Relaxed point defects in Cu2In2HgS5 (C2221)

Each is one defect in a periodic cell, named by the atoms that it adds and removes. Nearby atoms may have rearranged, and its site needn't be the most stable one. Unless it was free, the lattice is the bulk crystal's, which may come from another functional.

Hg in place of one S atom (Cu16Hg9In16S39, charge -1, atomic moments summing to 0.7 μB), loosely relaxed in r2SCAN+rVV10:
80
Lattice="0 11.114 0 0 5.557 -11.0877 -14.1538 2.7785 5.5439" pbc="T T T"
S -2.712 6.961 -9.852
S -2.723 12.529 -9.842
In -1.342 5.572 -8.325
In -4.112 8.338 -8.313
In -1.363 11.125 -8.32
In -4.128 13.913 -8.285
Hg -7.057 16.65 -8.279
S -8.699 9.47 -7.153
S -8.774 15.27 -7.044
S -5.398 12.348 -6.881
S -5.352 6.791 -6.835
S -2.71 9.72 -6.782
S -2.67 15.276 -6.777
Hg -7.614 13.252 -5.888
Hg -7.003 8.311 -5.639
Cu -3.989 5.524 -5.462
In -12.731 8.394 -5.536
Cu -1.337 8.358 -5.534
Cu -4.039 11.115 -5.529
In -9.666 11.16 -5.507
In -12.713 13.867 -5.529
Cu -1.33 13.894 -5.511
In -9.993 16.741 -5.506
S -5.437 15.275 -4.388
S -2.682 6.983 -4.277
S -2.709 12.521 -4.296
S -5.408 9.816 -4.246
S -14.135 12.363 -4.154
S -14.122 17.934 -4.178
S -11.359 9.79 -4.063
S -8.681 7.084 -4.027
S -11.384 15.318 -3.987
Hg -7.771 10.688 -3.497
Hg -7.867 13.494 -3.101
Hg -6.992 5.491 -2.935
Cu -10.153 8.336 -2.767
Cu -12.737 11.129 -2.813
In -1.365 11.132 -2.758
In -4.187 13.886 -2.776
Cu -12.803 16.686 -2.778
In -1.368 5.558 -2.732
In -4.127 8.35 -2.748
Cu -10.27 14.35 -2.281
S -11.482 6.958 -1.5
S -11.376 12.529 -1.544
S -0.003 1.557 -1.365
S -8.745 9.526 -1.39
S -14.14 9.935 -1.417
S -5.446 12.248 -1.432
S -14.147 15.445 -1.388
S -5.423 6.811 -1.316
S -2.735 4.144 -1.238
S -8.66 4.363 -1.168
S -2.692 9.71 -1.219
Cu -1.357 2.793 0.017
Cu -4.042 5.561 0.011
Hg -6.983 8.317 -0.01
Cu -1.332 8.324 0.024
In -12.834 8.387 -0.005
In -10.003 11.097 0
Cu -4.047 11.149 -0.033
Hg -6.951 13.691 -0.044
In -12.769 13.918 0
In -10.092 5.782 0.2
S -5.414 4.218 1.248
S -5.397 9.85 1.296
S -14.139 6.814 1.411
S -14.133 12.374 1.393
S -11.468 9.771 1.521
S -8.697 12.579 1.454
S -11.475 4.221 1.569
S -8.656 7.183 1.604
Cu -10.156 2.735 2.675
Hg -7.084 5.44 2.714
Cu -12.797 5.621 2.846
Cu -10.189 8.397 2.802
Cu -12.819 11.134 2.799
S -11.43 12.495 4.018
S -11.351 6.895 4.075
S -14.116 9.857 4.194

Hg in place of one In atom (Cu16Hg9In15S40, charge -1), loosely relaxed in r2SCAN+rVV10:
80
Lattice="0 11.114 0 0 5.557 -11.0877 -14.1538 2.7785 5.5439" pbc="T T T"
S -2.716 6.97 -9.85
S -2.742 12.505 -9.843
S -0.004 9.589 -9.708
S -0.034 15.066 -9.678
In -1.341 5.526 -8.348
In -4.127 8.329 -8.319
Hg -7.101 11.097 -8.294
In -1.363 11.12 -8.308
In -4.121 13.9 -8.306
Hg -7.105 16.658 -8.3
S -8.724 9.613 -7.021
S -8.707 15.155 -7.022
S -0.01 7.107 -6.945
S -5.439 6.839 -6.839
S -2.731 9.711 -6.782
S -5.433 12.394 -6.844
S -2.73 15.28 -6.775
Hg -12.766 8.334 -5.553
In -12.769 13.896 -5.55
In -10.045 16.69 -5.587
Cu -4.057 5.561 -5.532
Hg -7.074 8.323 -5.543
Cu -1.362 8.328 -5.539
In -10.046 11.084 -5.514
Cu -4.058 11.11 -5.535
Hg -7.053 13.881 -5.544
Cu -1.37 13.886 -5.537
S -2.733 6.963 -4.302
S -5.446 9.826 -4.253
S -2.732 12.505 -4.308
S -5.44 4.272 -4.249
S -0.013 9.572 -4.158
S -8.723 7.042 -4.071
S -8.705 12.61 -4.073
S -11.416 15.301 -4.015
S -11.395 9.785 -3.941
Hg -7.102 5.558 -2.779
In -1.361 5.555 -2.779
Cu -10.096 8.341 -2.774
In -4.127 8.348 -2.766
Cu -12.805 11.147 -2.77
Hg -7.103 11.115 -2.77
Cu -10.097 13.89 -2.784
In -4.122 13.892 -2.781
Cu -12.815 16.662 -2.772
In -1.336 11.145 -2.739
S -11.414 6.916 -1.55
S -8.697 9.606 -1.467
S -11.42 12.504 -1.522
S -8.705 15.164 -1.48
S -0.029 1.616 -1.424
S 0.001 7.095 -1.394
S -14.149 15.426 -1.365
S -5.439 6.839 -1.301
S -5.42 12.385 -1.307
S -2.741 4.172 -1.247
S -2.721 9.712 -1.237
Cu -1.361 2.799 -0.004
In -10.014 5.551 -0.007
Cu -4.064 5.556 0.009
In -12.776 8.34 -0.043
Hg -7.041 8.337 0.014
Cu -1.366 8.311 0.009
In -10.014 11.109 -0.007
Cu -4.037 11.117 0.013
In -12.774 13.89 0.027
Hg -7.04 13.869 -0.015
S -5.444 4.268 1.295
S -5.428 9.84 1.304
S -14.152 6.81 1.354
S -11.418 4.2 1.543
S -8.702 7.043 1.472
S -11.424 9.723 1.511
S -8.693 12.604 1.459
Cu -10.09 2.771 2.749
Cu -12.803 11.103 2.749
Cu -12.809 5.587 2.752
Cu -10.096 8.33 2.756
S -11.386 12.445 3.929
S -11.409 6.933 4.009

In in place of one S atom (Cu16Hg8In17S39, charge +1), loosely relaxed in r2SCAN+rVV10:
80
Lattice="0 11.114 0 0 5.557 -11.0877 -14.1538 2.7785 5.5439" pbc="T T T"
S -2.698 6.957 -9.813
S -2.713 12.515 -9.847
S 0 15.072 -9.665
In -1.333 5.561 -8.287
In -4.134 8.333 -8.299
In -1.356 11.116 -8.32
In -4.127 13.905 -8.342
Hg -7.125 16.408 -8.097
S -8.727 9.647 -7.041
S -5.353 12.313 -6.905
S -5.459 6.833 -6.832
S -2.673 9.682 -6.788
S -2.738 15.281 -6.8
S -8.672 14.89 -6.716
In -10.302 11.025 -5.717
Cu -3.975 5.647 -5.577
In -12.834 8.237 -5.577
Hg -7.047 8.373 -5.56
In -12.823 13.862 -5.612
Cu -1.414 13.868 -5.568
In -9.939 16.685 -5.562
Cu -1.309 8.324 -5.541
Cu -3.998 11.049 -5.534
Hg -6.568 13.556 -5.084
S -2.695 7.014 -4.283
S -2.748 12.521 -4.285
S -0.053 4.03 -4.233
S -5.255 4.402 -4.166
S -5.43 9.836 -4.238
In -9.139 13.047 -4.185
S -8.686 7.065 -4.053
S -14.122 12.346 -4.149
S -11.454 15.323 -4.055
S -11.509 9.645 -4.042
Hg -6.991 11.547 -3.047
Hg -7.073 5.554 -2.789
In -1.34 5.591 -2.78
Cu -10.047 8.417 -2.782
Cu -12.769 11.101 -2.797
In -1.412 11.09 -2.767
In -4.151 8.337 -2.746
In -4.027 13.953 -2.665
Cu -12.75 16.701 -2.717
Cu -10.417 14.318 -2.347
S -8.62 9.865 -1.712
S -11.342 6.973 -1.533
S -11.443 12.499 -1.508
S -0.01 1.504 -1.396
S -14.1 9.876 -1.37
S -8.618 15.159 -1.369
S -14.145 15.448 -1.378
S -5.452 6.846 -1.262
S -2.634 4.214 -1.171
S -2.736 9.697 -1.204
S -5.332 12.405 -1.243
Hg -7.089 8.491 -0.202
Cu -1.322 2.748 0.03
In -9.976 5.605 0.04
Cu -4.054 5.562 0.025
In -12.736 8.337 0.017
Cu -1.35 8.319 0.005
In -9.936 11.124 -0.024
In -12.829 13.909 0.048
Cu -4.03 11.084 0.091
Hg -6.978 13.705 0.177
S -5.438 4.285 1.314
S -5.486 9.832 1.314
S -8.666 7.173 1.418
S -14.144 12.338 1.413
S -11.396 4.179 1.52
S -11.341 9.752 1.51
S -8.665 12.494 1.604
Cu -12.918 5.486 2.643
Hg -7.141 5.616 2.72
Cu -12.738 11.106 2.736
Cu -10.077 2.767 2.76
Cu -10.067 8.341 2.823
S -11.586 6.933 3.818
S -11.376 12.457 4.005
S -14.123 9.925 4.138

In in place of one S atom (Cu16Hg8In17S39, charge +3), relaxed in r2SCAN+rVV10:
80
Lattice="0 11.114 0 0 5.557 -11.0877 -14.1538 2.7785 5.5439" pbc="T T T"
S -2.718 6.95 -9.853
S -2.715 12.492 -9.867
S 0 9.551 -9.71
In -1.359 5.531 -8.321
In -4.129 8.319 -8.307
In -1.374 11.091 -8.318
In -4.111 13.87 -8.348
Hg -7.081 16.63 -8.304
S -8.745 9.597 -7.048
S -8.707 15.067 -6.983
S -5.43 12.358 -6.863
S -5.443 6.814 -6.833
S -2.726 9.699 -6.769
S -2.732 15.25 -6.785
Hg -6.764 14.105 -5.669
In -12.809 8.284 -5.585
Hg -7.059 8.338 -5.602
Cu -1.341 8.319 -5.553
In -10.107 11.085 -5.605
In -12.829 13.84 -5.612
Cu -1.359 13.871 -5.558
In -9.982 16.688 -5.587
Cu -4.021 5.563 -5.535
Cu -4.057 11.099 -5.542
S -2.714 6.966 -4.317
S -5.447 9.818 -4.263
S -2.732 12.505 -4.32
S -0.018 4.006 -4.184
S -0.01 9.55 -4.157
S -14.148 17.863 -4.168
S -5.369 4.363 -4.147
S -8.727 7.07 -4.091
S -11.434 15.277 -4.096
S -11.468 9.691 -4.042
In -8.678 12.905 -3.853
In -1.376 5.553 -2.777
Hg -7.127 5.662 -2.759
Cu -10.127 8.347 -2.794
In -4.13 8.311 -2.776
Cu -12.809 11.073 -2.819
In -1.397 11.087 -2.775
Cu -12.775 16.648 -2.793
In -4.068 13.893 -2.749
Hg -6.895 11.041 -2.599
Cu -10.421 14.212 -2.438
S -11.42 6.924 -1.556
S -8.723 9.646 -1.556
S -11.463 12.451 -1.544
S -0.004 1.518 -1.41
S -0.005 7.104 -1.406
S -14.151 9.865 -1.398
S -8.674 15.168 -1.447
S -14.146 15.428 -1.404
S -5.439 6.832 -1.282
S -2.702 4.16 -1.206
S -2.743 9.696 -1.228
S -5.392 12.47 -1.212
Cu -1.338 2.752 0.004
In -10.045 5.57 0.009
Cu -4.051 5.553 0.007
In -12.785 8.325 -0.019
Hg -7.06 8.335 -0.019
Cu -1.36 8.316 -0.002
In -10.014 11.086 0.002
Cu -4.043 11.118 0.017
In -12.83 13.887 0.019
Hg -7.052 2.776 0.145
S -5.427 4.294 1.32
S -5.444 9.818 1.287
S -8.709 7.062 1.442
S -11.42 4.156 1.53
S -11.42 9.723 1.525
S -8.718 12.559 1.505
Cu -12.846 5.53 2.704
Cu -12.804 11.103 2.746
Cu -10.101 2.75 2.75
Hg -7.138 5.545 2.762
Cu -10.104 8.312 2.755
S -11.479 6.904 3.911
S -11.421 12.456 3.975

In in place of one S atom (Cu16Hg8In17S39, charge -1), relaxed in r2SCAN+rVV10:
80
Lattice="0 11.114 0 0 5.557 -11.0877 -14.1538 2.7785 5.5439" pbc="T T T"
S -2.734 12.494 -9.865
S -2.656 6.961 -9.797
In -1.309 5.532 -8.304
In -4.14 8.343 -8.335
In -1.383 11.085 -8.347
In -4.14 13.876 -8.326
Hg -7.072 16.702 -8.303
Hg -7.085 11.085 -8.16
S -8.714 15.196 -7.164
S -8.791 9.598 -6.995
S -0.002 12.616 -6.957
S -5.472 6.916 -6.825
S -2.736 9.713 -6.791
S -5.408 12.431 -6.812
S -2.725 15.277 -6.817
In -9.926 16.679 -5.672
Cu -3.964 5.683 -5.642
In -12.825 8.24 -5.59
Cu -1.33 8.349 -5.598
In -10.2 11.149 -5.568
In -12.784 13.833 -5.629
Cu -1.406 13.838 -5.605
Hg -7.07 8.481 -5.47
Cu -4.083 11.077 -5.524
Hg -7.048 13.903 -5.332
S -5.207 4.394 -4.256
S -2.682 7.034 -4.311
S -2.736 12.502 -4.314
S -0.074 4.009 -4.243
S -0.005 9.563 -4.173
S -14.12 12.339 -4.167
S -8.722 7.022 -4.091
S -5.461 9.893 -4.139
S -11.404 15.3 -4.138
S -14.15 17.827 -4.146
S -11.506 9.59 -4.041
In -8.907 12.778 -3.852
Hg -7.013 5.543 -2.941
In -1.373 5.57 -2.803
Cu -10.15 8.251 -2.785
In -4.161 8.327 -2.762
Cu -12.756 11.076 -2.83
In -1.407 11.087 -2.791
In -4.08 13.934 -2.754
Cu -12.754 16.589 -2.79
Hg -7.133 11.331 -2.554
Cu -10.44 14.319 -2.392
S -11.417 12.468 -1.555
S -8.653 4.136 -1.458
S -11.445 6.858 -1.516
S -0.017 1.493 -1.411
S -8.743 9.411 -1.425
S -14.116 9.881 -1.397
S -5.44 6.805 -1.295
S -2.656 4.173 -1.216
S -2.699 9.664 -1.233
S -5.2 12.441 -1.165
In -9.939 11.036 -0.053
Cu -1.322 2.751 0.003
Cu -4.06 5.519 0.003
In -12.777 8.316 -0.013
Cu -1.344 8.286 0.004
Hg -6.992 13.808 -0.025
In -12.797 13.871 0.004
In -9.984 5.595 0.06
Hg -7.032 8.277 0.051
Cu -3.923 11.053 0.086
S -5.467 4.293 1.317
S -5.42 9.836 1.291
S -8.717 12.615 1.408
S -11.431 4.161 1.51
S -11.443 9.75 1.479
S -8.693 7.025 1.564
Cu -12.915 5.49 2.648
Cu -10.092 2.76 2.734
Cu -12.814 11.091 2.729
Cu -10.155 8.341 2.751
S -11.563 6.897 3.833
S -11.435 12.462 3.954
S -14.145 9.871 4.138

In in place of one S atom (Cu16Hg8In17S39, charge -3), relaxed in r2SCAN+rVV10:
80
Lattice="0 11.114 0 0 5.557 -11.0877 -14.1538 2.7785 5.5439" pbc="T T T"
S -2.648 12.512 -9.988
S -2.737 6.976 -9.814
S -0.03 15.197 -9.727
In -4.044 13.94 -8.452
In -1.351 5.614 -8.298
In -4.199 8.361 -8.324
In -1.451 11.091 -8.335
Hg -7.165 16.558 -8.141
S -4.864 11.94 -7.357
S -8.749 9.562 -7.015
S -0.07 12.636 -6.934
S -8.771 15.136 -6.864
S -5.46 6.864 -6.819
S -2.633 9.562 -6.77
S -2.722 15.292 -6.821
Cu -4.015 5.619 -5.552
Hg -6.552 12.791 -5.624
In -12.738 13.857 -5.563
Cu -1.417 13.882 -5.558
Cu -1.259 8.269 -5.502
In -12.738 8.409 -5.526
Hg -7.048 8.466 -5.483
In -10.058 16.728 -5.531
Cu -3.977 10.947 -5.444
In -9.781 11.373 -5.409
S -5.305 15.317 -4.369
S -2.669 6.957 -4.279
S -2.732 12.498 -4.298
S -0.053 4.016 -4.209
In -8.628 13.699 -4.236
S -5.451 9.847 -4.124
S -14.144 12.362 -4.143
S -8.72 7.047 -4.037
S -11.369 9.751 -4.037
S -11.608 15.439 -4.003
Hg -7.15 5.258 -3.044
Hg -7.656 11.462 -2.906
In -4.174 8.281 -2.771
Cu -12.735 11.116 -2.827
In -1.407 11.099 -2.755
In -1.357 5.536 -2.743
Cu -10.146 8.312 -2.749
In -4.161 13.894 -2.748
Cu -12.934 16.774 -2.7
Cu -10.391 14.287 -2.455
S -11.454 6.908 -1.472
S -11.419 12.509 -1.525
S -0.05 1.525 -1.371
S -5.49 6.705 -1.395
S -8.743 9.477 -1.391
S -14.074 9.883 -1.394
S -5.366 12.308 -1.343
S -2.703 4.137 -1.23
S -8.763 4.216 -1.242
S -2.749 9.683 -1.239
Hg -6.993 8.236 -0.067
Cu -1.294 8.363 -0.063
Hg -7.065 13.686 -0.145
Cu -1.357 2.775 0.046
Cu -4.076 5.531 -0.018
In -12.768 8.343 0.033
In -9.975 11.074 -0.018
Cu -4.04 11.114 0.035
In -12.78 13.925 -0.017
In -10.019 5.709 0.21
S -5.493 4.18 1.18
S -5.478 9.849 1.297
S -14.142 12.384 1.396
S -11.438 9.77 1.538
S -8.703 12.556 1.483
S -11.469 4.184 1.567
S -8.676 7.185 1.637
Cu -10.095 2.763 2.735
Cu -12.906 5.544 2.744
Hg -7.143 5.457 2.762
Cu -12.805 11.141 2.765
Cu -10.187 8.41 2.898
S -11.534 6.887 3.943
S -11.46 12.519 4.002
S -14.115 9.862 4.136

In in place of one S atom (Cu16Hg8In17S39, charge +2, atomic moments summing to 0.8 μB), loosely relaxed in r2SCAN+rVV10:
80
Lattice="0 11.114 0 0 5.557 -11.0877 -14.1538 2.7785 5.5439" pbc="T T T"
S -2.725 12.496 -9.868
S -2.704 6.952 -9.838
In -4.123 13.871 -8.35
In -1.348 5.529 -8.319
In -4.131 8.321 -8.313
In -1.378 11.094 -8.327
Hg -7.097 16.61 -8.281
S -8.779 9.615 -7.029
S -8.701 15.038 -6.962
S -5.433 12.362 -6.866
S -5.45 6.826 -6.834
S -2.728 9.7 -6.779
S -2.737 15.252 -6.803
Cu -3.991 5.596 -5.562
In -12.805 8.274 -5.587
Cu -1.336 8.329 -5.565
Hg -7.081 8.36 -5.615
In -10.133 11.13 -5.553
In -12.823 13.838 -5.62
Cu -1.378 13.86 -5.574
Hg -6.749 14.077 -5.585
In -9.974 16.68 -5.59
Cu -4.061 11.094 -5.547
S -2.697 6.984 -4.315
S -5.45 9.816 -4.265
S -2.741 12.501 -4.318
S -0.036 4.004 -4.205
S -5.312 4.403 -4.152
S -0.005 9.552 -4.161
S -14.151 12.337 -4.166
S -14.15 17.855 -4.167
S -8.719 7.058 -4.088
S -11.429 15.274 -4.098
S -11.49 9.662 -4.037
In -8.672 12.898 -3.869
Hg -7.115 5.632 -2.772
In -1.371 5.553 -2.782
Cu -10.121 8.337 -2.793
In -4.136 8.311 -2.78
Cu -12.814 11.073 -2.822
In -1.398 11.086 -2.782
Cu -12.772 16.639 -2.792
In -4.065 13.902 -2.746
Hg -6.875 11.101 -2.616
Cu -10.414 14.217 -2.435
S -11.415 6.918 -1.553
S -8.71 9.668 -1.582
S -11.457 12.451 -1.549
S -0.014 1.506 -1.407
S -0.007 7.104 -1.406
S -14.146 9.862 -1.393
S -8.675 15.178 -1.431
S -14.15 15.422 -1.407
S -5.442 6.834 -1.282
S -2.694 4.164 -1.206
S -2.742 9.688 -1.238
S -5.344 12.468 -1.186
Cu -1.335 2.752 0.005
Cu -4.057 5.547 0.006
In -10.042 5.576 0.025
In -12.782 8.32 -0.016
Hg -7.072 8.346 -0.04
Cu -1.365 8.314 -0.005
In -10.004 11.088 -0.008
Cu -4.014 11.096 0.046
In -12.826 13.883 0.01
Hg -7.047 2.753 0.135
S -5.438 4.297 1.323
S -5.453 9.82 1.287
S -8.705 7.073 1.448
S -11.432 4.157 1.521
S -11.413 9.725 1.516
S -8.719 12.556 1.509
Cu -12.874 5.517 2.695
Cu -12.805 11.093 2.741
Cu -10.111 2.76 2.752
Hg -7.155 5.531 2.784
Cu -10.118 8.306 2.758
S -11.509 6.897 3.897
S -11.417 12.445 3.972

In in place of one S atom (Cu16Hg8In17S39, charge -2, atomic moments summing to 0.7 μB), relaxed in r2SCAN+rVV10:
80
Lattice="0 11.114 0 0 5.557 -11.0877 -14.1538 2.7785 5.5439" pbc="T T T"
S -2.757 6.974 -9.85
S -2.675 12.498 -9.93
S -0.052 15.169 -9.722
In -4.073 13.937 -8.438
In -1.383 5.604 -8.323
In -4.198 8.354 -8.334
In -1.381 11.098 -8.35
Hg -7.167 16.443 -8.163
S -5.164 12.148 -7.195
S -8.76 9.563 -7.008
S -5.446 6.805 -6.874
S -0.056 12.651 -6.917
S -2.667 9.634 -6.827
S -8.75 15.042 -6.81
S -2.721 15.275 -6.815
Cu -3.975 5.642 -5.587
Hg -7.053 8.344 -5.576
Cu -1.318 8.311 -5.552
In -12.733 13.858 -5.569
In -12.772 8.353 -5.542
Cu -3.995 11.026 -5.531
Cu -1.416 13.879 -5.53
In -10.04 16.713 -5.538
In -9.861 11.232 -5.367
Hg -6.314 13.118 -5.179
S -2.636 6.955 -4.288
S -5.349 9.708 -4.266
S -2.761 12.515 -4.284
In -8.799 13.616 -4.264
S -0.018 3.987 -4.185
S -5.231 4.345 -4.226
S -0.01 9.59 -4.167
S -14.115 12.344 -4.152
S -8.718 7.042 -4.032
S -11.422 9.703 -4.012
S -11.615 15.457 -4.007
Hg -7.503 11.16 -3.376
Hg -7.124 5.352 -2.919
In -1.342 5.52 -2.755
In -4.135 8.245 -2.758
Cu -12.743 11.112 -2.79
In -1.422 11.085 -2.773
Cu -10.089 8.357 -2.719
In -4.129 13.905 -2.66
Cu -12.918 16.792 -2.686
Cu -10.416 14.318 -2.434
S -11.433 6.946 -1.489
S -8.68 9.674 -1.499
S -11.432 12.522 -1.521
S -0.039 1.505 -1.391
S -14.118 9.882 -1.401
S -5.473 12.267 -1.438
S -8.722 4.162 -1.269
S -5.474 6.756 -1.324
S -2.675 4.155 -1.178
S -2.753 9.679 -1.237
Hg -7.036 8.342 -0.121
Cu -1.325 8.332 -0.051
Hg -7.018 13.633 -0.051
Cu -1.324 2.748 0.043
Cu -4.087 5.528 0.022
In -12.791 8.348 0.024
In -9.992 11.113 -0.003
Cu -4.079 11.145 -0.04
In -12.794 13.927 0.011
In -10.017 5.685 0.15
S -5.515 4.221 1.235
S -5.455 9.859 1.268
S -11.439 9.768 1.535
S -8.692 12.535 1.531
S -11.435 4.179 1.564
S -8.7 7.209 1.555
Cu -10.091 2.756 2.743
Hg -7.23 5.49 2.741
Cu -12.848 5.529 2.771
Cu -12.819 11.141 2.76
Cu -10.183 8.398 2.879
S -11.48 6.865 3.977
S -11.448 12.497 3.995
S -14.119 9.859 4.144

In in place of one Cu atom (Cu15Hg8In17S40, charge +2), relaxed in r2SCAN+rVV10:
80
Lattice="0 11.114 0 0 5.557 -11.0877 -14.1538 2.7785 5.5439" pbc="T T T"
S -2.644 7.043 -9.757
S -2.71 12.508 -9.846
Hg -7.121 11.133 -8.287
In -1.322 11.115 -8.315
In -4.074 13.828 -8.256
In -1.275 5.503 -8.244
In -4.178 8.425 -8.236
Hg -7.208 16.797 -8.155
S -8.718 9.604 -7.036
S -8.722 15.148 -7.007
S -5.416 6.84 -6.822
S -2.69 9.725 -6.763
S -5.438 12.374 -6.823
S -2.72 15.27 -6.762
In -12.74 8.342 -5.551
In -10.02 11.117 -5.568
In -12.749 13.901 -5.551
Cu -4.036 5.559 -5.526
Hg -7.096 8.326 -5.546
Cu -1.328 8.322 -5.549
Cu -4.035 11.114 -5.54
Hg -7.049 13.882 -5.54
Cu -1.337 13.882 -5.544
In -10.019 16.664 -5.531
S -5.442 4.291 -4.267
S -2.688 6.948 -4.321
S -5.421 9.823 -4.273
S -2.72 12.521 -4.321
S -14.134 12.358 -4.172
S -14.142 17.911 -4.186
S -8.716 7.055 -4.055
S -8.721 12.621 -4.081
S -11.418 9.758 -4.016
S -11.426 15.305 -3.997
In -4.178 8.249 -2.852
Hg -7.201 10.977 -2.921
Hg -7.12 5.526 -2.79
In -1.319 5.56 -2.77
Cu -10.125 8.337 -2.789
Cu -12.791 11.134 -2.785
In -1.272 11.172 -2.844
Cu -10.106 13.892 -2.786
In -4.072 13.964 -2.825
Cu -12.805 16.691 -2.782
S -11.41 12.486 -1.551
S -11.424 6.935 -1.546
S -8.739 9.606 -1.479
S -8.727 15.17 -1.486
S -14.116 9.891 -1.386
S -5.582 12.519 -1.42
S -14.134 15.444 -1.389
S -5.419 6.803 -1.301
S -2.646 9.634 -1.338
S -2.712 4.176 -1.239
Hg -7.152 8.178 -0.133
Cu -1.322 2.821 -0.028
In -10.039 5.555 -0.007
Cu -4.027 5.561 0.013
In -12.746 8.338 0.008
Cu -1.323 8.29 0.029
In -10.033 11.113 -0.005
In -4.143 11.112 0.003
In -12.748 13.899 -0.021
Hg -7.15 2.916 0.132
S -5.424 4.307 1.298
S -14.144 6.798 1.368
S -5.586 9.704 1.416
S -14.13 12.347 1.36
S -11.436 4.194 1.538
S -8.727 7.044 1.482
S -11.42 9.754 1.545
S -8.74 12.612 1.479
Cu -10.13 2.788 2.763
Cu -12.806 5.581 2.765
Cu -10.107 8.34 2.759
Cu -12.794 11.138 2.764
S -11.419 6.937 3.991
S -11.41 12.482 4.008
S -14.133 4.333 4.168
S -14.127 9.889 4.155

In in place of one Hg atom (Cu16Hg7In17S40, charge +1), loosely relaxed in r2SCAN+rVV10:
80
Lattice="0 11.114 0 0 5.557 -11.0877 -14.1538 2.7785 5.5439" pbc="T T T"
S -2.737 6.958 -9.84
S -2.728 12.515 -9.843
S -0.004 9.577 -9.712
S -0.008 15.128 -9.713
In -1.361 5.556 -8.309
In -4.123 8.354 -8.32
In -1.356 11.122 -8.307
In -4.121 13.889 -8.302
S -8.635 9.581 -6.987
S -8.714 15.157 -7.02
S -5.514 6.884 -6.809
S -2.722 9.702 -6.775
S -5.436 12.387 -6.83
S -2.745 15.29 -6.772
In -12.779 13.895 -5.551
In -10.027 16.663 -5.57
Cu -4.075 5.583 -5.533
In -12.793 8.34 -5.549
In -7.068 8.327 -5.545
Cu -1.343 8.324 -5.542
In -10.025 11.11 -5.532
Cu -4.078 11.075 -5.534
Hg -7.056 13.88 -5.542
Cu -1.386 13.883 -5.537
S -5.443 4.276 -4.261
S -2.727 6.964 -4.311
S -5.521 9.781 -4.282
S -2.753 12.49 -4.315
S -0.001 4.01 -4.18
S -8.633 7.068 -4.111
S -8.717 12.61 -4.07
S -11.422 9.733 -4.009
S -11.424 15.316 -4.015
In -1.356 5.552 -2.777
Cu -10.074 8.323 -2.813
In -4.121 8.322 -2.767
Cu -12.803 11.131 -2.784
In -1.364 11.114 -2.777
Cu -10.115 13.894 -2.791
In -4.122 13.899 -2.782
Cu -12.808 16.691 -2.777
Hg -7.048 5.503 -2.705
Hg -7.133 11.152 -2.707
S -11.399 6.932 -1.556
S -8.716 9.598 -1.475
S -11.422 12.494 -1.541
S -8.721 15.167 -1.493
S -0.002 1.552 -1.392
S -14.139 9.88 -1.393
S -14.149 15.451 -1.378
S -5.435 6.852 -1.276
S -5.425 12.385 -1.308
S -2.727 4.157 -1.24
S -2.736 9.714 -1.242
Cu -1.365 2.77 0.008
In -10.018 5.551 -0.005
Cu -4.049 5.557 0.012
In -12.768 8.331 -0.015
Hg -7.062 8.338 0.019
Cu -1.365 8.326 -0.001
In -10.03 11.109 -0.006
Cu -4.05 11.113 0.012
In -12.769 13.905 0.002
Hg -7.062 13.868 -0.022
S -5.443 4.256 1.272
S -5.43 9.833 1.304
S -14.149 12.357 1.375
S -8.719 7.044 1.488
S -11.431 9.743 1.535
S -8.717 12.613 1.469
S -11.408 4.188 1.551
Hg -7.048 5.599 2.72
Hg -7.132 11.064 2.72
Cu -10.081 2.788 2.787
Cu -12.808 5.573 2.761
Cu -10.112 8.338 2.764
Cu -12.805 11.134 2.765
S -11.413 6.921 4.007
S -11.419 12.501 4.006
S -14.149 9.884 4.152
